Relaxed surfaces of AlZn13O14 (P3)

Miller indices refer to the conventional cell with roughly a = 8.6 Å, c = 5.2 Å. A slab's termination, or an adsorbate's site, needn't be the most stable one. Unless it was free, the lattice is the bulk crystal's, which may come from another functional.

A (11-20) slab (2 Al, 28 O and 26 Zn atoms), relaxed in RPBE with the first 34 atoms held:
56
Lattice="5.3577 0 0 0 15.1828 0 0 0 22.7043" pbc="T T F"
O 2.035 9.709 5.661
Zn 0.167 9.646 5.986
O 2.022 13.026 6.35
Zn 2.801 8.207 6.526
O 4.712 7.94 6.59
Zn 0.154 12.974 6.618
Zn 2.66 11.253 6.806
O 4.69 11.195 6.887
O 2.044 1.109 6.979
Zn 0.182 1.05 7.255
Zn 2.663 14.5 7.473
O 2.054 4.404 7.628
O 4.695 14.487 7.6
Zn 0.179 4.328 7.884
Zn 2.667 2.585 8.09
O 4.702 2.581 8.199
O 1.819 7.59 8.208
Al 5.351 7.586 8.224
O 4.743 5.97 8.789
Zn 0.016 10.844 8.814
O 2.042 10.827 8.84
Zn 2.669 5.791 8.852
O 4.743 8.892 9.345
Zn 2.669 9.036 9.468
Zn 0.016 14.068 9.494
O 2.042 14.098 9.497
O 2.046 2.148 10.108
Zn 0.021 2.173 10.103
Zn 2.687 12.275 10.101
O 4.72 12.253 10.1
Zn 2.669 0.356 10.733
O 2.042 5.44 10.718
Zn 0.016 5.453 10.745
O 4.743 0.321 10.919
Zn 2.688 3.628 11.298
O 4.72 3.635 11.329
O 2.029 8.667 11.34
Zn 0.008 8.693 11.427
Zn 2.685 6.886 12.049
O 4.712 6.879 12.01
O 2.012 11.925 12.068
Zn 5.343 11.922 12.067
Zn 2.833 10.153 12.336
O 4.713 10.14 12.562
Al 5.325 15.172 12.635
O 1.804 15.17 12.7
Zn 2.805 13.448 12.958
O 4.714 13.56 13.089
Zn 5.345 3.193 13.303
O 2.015 3.259 13.279
Zn 2.798 1.522 13.558
O 4.703 1.312 13.653
Zn 0.146 6.193 13.727
O 2.012 6.53 13.881
Zn 2.835 4.84 14.229
O 4.7 4.627 14.5

A (11-20) slab with N added as an adsorbate (2 Al, 1 N, 28 O and 26 Zn atoms), relaxed in RPBE with the first 34 atoms held:
57
Lattice="5.3577 0 0 0 15.1828 0 0 0 22.7043" pbc="T T F"
O 4.702 4.636 5.711
Zn 2.835 4.85 5.968
O 2.014 6.537 6.329
Zn 0.147 6.203 6.486
O 4.704 1.31 6.551
Zn 2.797 1.514 6.632
Zn 5.342 3.194 6.902
O 2.015 3.257 6.905
O 4.72 13.554 7.119
Zn 2.811 13.448 7.247
O 1.806 15.167 7.502
Al 5.327 15.169 7.57
O 4.738 10.118 7.677
Zn 2.857 10.157 7.869
O 2.021 11.923 8.134
Zn 5.352 11.912 8.139
Zn 2.687 6.893 8.162
O 4.714 6.88 8.204
Zn 0.021 8.673 8.847
Zn 2.687 3.623 8.863
O 4.72 3.636 8.882
O 2.046 8.682 8.871
O 4.743 0.321 9.285
Zn 2.669 0.356 9.471
O 2.042 5.44 9.487
Zn 0.016 5.453 9.459
O 2.046 2.148 10.097
Zn 0.021 2.173 10.101
Zn 2.687 12.275 10.103
O 4.72 12.253 10.104
Zn 2.669 9.036 10.736
Zn 0.016 14.068 10.71
O 2.042 14.098 10.708
O 4.743 8.892 10.859
O 4.687 5.949 11.294
Zn 0 10.785 11.347
O 2.023 10.834 11.321
Zn 2.647 5.791 11.375
O 1.805 7.602 11.817
O 4.729 2.67 12.025
Al 5.341 7.502 12.03
Zn 2.683 2.611 12.134
Zn 0.132 4.526 12.528
O 2.038 4.395 12.575
O 4.7 14.506 12.593
Zn 2.661 14.48 12.749
Zn 0.176 1.1 12.907
O 2.043 1.095 13.186
O 4.641 11.186 13.263
Zn 2.603 11.158 13.381
Zn 0.133 12.926 13.524
N 4.496 7.874 13.687
O 0.199 6.743 13.832
Zn 2.507 7.867 13.819
O 2 12.976 13.798
Zn 5.355 9.55 14.204
O 1.891 9.627 14.388

A (11-20) slab with N added as an adsorbate (2 Al, 1 N, 28 O and 26 Zn atoms), relaxed in RPBE with the first 34 atoms held:
57
Lattice="5.3577 0 0 0 15.1828 0 0 0 22.7043" pbc="T T F"
O 2.035 9.709 5.661
Zn 0.167 9.646 5.986
O 2.022 13.026 6.35
Zn 2.801 8.207 6.526
O 4.712 7.94 6.59
Zn 0.154 12.974 6.618
Zn 2.66 11.253 6.806
O 4.69 11.195 6.887
O 2.044 1.109 6.979
Zn 0.182 1.05 7.255
Zn 2.663 14.5 7.473
O 2.054 4.404 7.628
O 4.695 14.487 7.6
Zn 0.179 4.328 7.884
Zn 2.667 2.585 8.09
O 4.702 2.581 8.199
O 1.819 7.59 8.208
Al 5.351 7.586 8.224
O 4.743 5.97 8.789
Zn 0.016 10.844 8.814
O 2.042 10.827 8.84
Zn 2.669 5.791 8.852
O 4.743 8.892 9.345
Zn 2.669 9.036 9.468
Zn 0.016 14.068 9.494
O 2.042 14.098 9.497
O 2.046 2.148 10.108
Zn 0.021 2.173 10.103
Zn 2.687 12.275 10.101
O 4.72 12.253 10.1
Zn 2.669 0.356 10.733
O 2.042 5.44 10.718
Zn 0.016 5.453 10.745
O 4.743 0.321 10.919
O 4.708 3.658 11.302
O 2.032 8.678 11.335
Zn 2.676 3.574 11.358
Zn 0.012 8.703 11.444
Zn 2.684 6.891 12.038
O 4.711 6.887 11.996
O 2.001 11.959 12.094
Zn 5.325 11.963 12.087
O 1.604 0.068 12.331
Zn 2.818 10.212 12.303
O 4.696 10.147 12.536
Al 5.222 15.15 12.755
O 4.55 13.517 13.007
O 1.995 3.202 13.316
Zn 5.313 3.156 13.294
Zn 2.665 13.377 13.374
O 4.533 1.389 13.581
Zn 0.138 6.177 13.711
O 2.004 6.51 13.856
N 1.634 14.932 13.947
Zn 2.648 1.419 13.988
Zn 2.803 4.797 14.185
O 4.673 4.635 14.466

A (11-20) slab with N added as an adsorbate (2 Al, 1 N, 28 O and 26 Zn atoms), relaxed in RPBE with the first 34 atoms held:
57
Lattice="5.3577 0 0 0 15.1828 0 0 0 22.7043" pbc="T T F"
O 2.035 9.709 5.661
Zn 0.167 9.646 5.986
O 2.022 13.026 6.35
Zn 2.801 8.207 6.526
O 4.712 7.94 6.59
Zn 0.154 12.974 6.618
Zn 2.66 11.253 6.806
O 4.69 11.195 6.887
O 2.044 1.109 6.979
Zn 0.182 1.05 7.255
Zn 2.663 14.5 7.473
O 2.054 4.404 7.628
O 4.695 14.487 7.6
Zn 0.179 4.328 7.884
Zn 2.667 2.585 8.09
O 4.702 2.581 8.199
O 1.819 7.59 8.208
Al 5.351 7.586 8.224
O 4.743 5.97 8.789
Zn 0.016 10.844 8.814
O 2.042 10.827 8.84
Zn 2.669 5.791 8.852
O 4.743 8.892 9.345
Zn 2.669 9.036 9.468
Zn 0.016 14.068 9.494
O 2.042 14.098 9.497
O 2.046 2.148 10.108
Zn 0.021 2.173 10.103
Zn 2.687 12.275 10.101
O 4.72 12.253 10.1
Zn 2.669 0.356 10.733
O 2.042 5.44 10.718
Zn 0.016 5.453 10.745
O 4.743 0.321 10.919
Zn 2.689 3.624 11.282
O 4.717 3.654 11.305
O 2.019 8.674 11.323
Zn 0.004 8.688 11.422
Zn 2.686 6.915 12.038
O 4.71 6.869 11.997
O 1.929 11.949 12.011
Zn 5.238 11.918 12.115
Zn 2.781 10.24 12.306
O 1.813 0.132 12.542
O 4.65 10.081 12.529
Al 5.331 15.133 12.741
N 4.499 13.463 13.09
Zn 5.353 3.212 13.294
O 2.019 3.301 13.255
Zn 2.459 13.426 13.34
Zn 2.798 1.533 13.47
O 4.682 1.392 13.608
Zn 0.155 6.216 13.719
O 2.018 6.548 13.865
O 0.3 13.805 14.101
Zn 2.844 4.858 14.202
O 4.705 4.659 14.479

A (11-20) slab (2 Al, 28 O and 26 Zn atoms), relaxed in RPBE with the first 34 atoms held:
56
Lattice="5.3577 0 0 0 15.1828 0 0 0 22.7043" pbc="T T F"
O 4.702 4.636 5.711
Zn 2.835 4.85 5.968
O 2.014 6.537 6.329
Zn 0.147 6.203 6.486
O 4.704 1.31 6.551
Zn 2.797 1.514 6.632
Zn 5.342 3.194 6.902
O 2.015 3.257 6.905
O 4.72 13.554 7.119
Zn 2.811 13.448 7.247
O 1.806 15.167 7.502
Al 5.327 15.169 7.57
O 4.738 10.118 7.677
Zn 2.857 10.157 7.869
O 2.021 11.923 8.134
Zn 5.352 11.912 8.139
Zn 2.687 6.893 8.162
O 4.714 6.88 8.204
Zn 0.021 8.673 8.847
Zn 2.687 3.623 8.863
O 4.72 3.636 8.882
O 2.046 8.682 8.871
O 4.743 0.321 9.285
Zn 2.669 0.356 9.471
O 2.042 5.44 9.487
Zn 0.016 5.453 9.459
O 2.046 2.148 10.097
Zn 0.021 2.173 10.101
Zn 2.687 12.275 10.103
O 4.72 12.253 10.104
Zn 2.669 9.036 10.736
Zn 0.016 14.068 10.71
O 2.042 14.098 10.708
O 4.743 8.892 10.859
Zn 0.02 10.829 11.34
Zn 2.669 5.75 11.375
O 4.74 5.953 11.421
O 2.047 10.819 11.375
O 4.7 2.566 12.008
O 1.82 7.573 11.989
Al 5.352 7.575 11.974
Zn 2.666 2.565 12.117
Zn 0.173 4.314 12.331
O 2.047 4.378 12.599
O 4.696 14.475 12.606
Zn 2.666 14.486 12.737
Zn 0.182 1.037 12.952
O 2.043 1.092 13.231
O 4.695 11.18 13.29
Zn 2.67 11.24 13.399
O 4.714 7.932 13.607
Zn 0.16 12.952 13.571
Zn 2.802 8.191 13.67
O 2.025 13.011 13.856
Zn 0.174 9.64 14.195
O 2.039 9.695 14.537
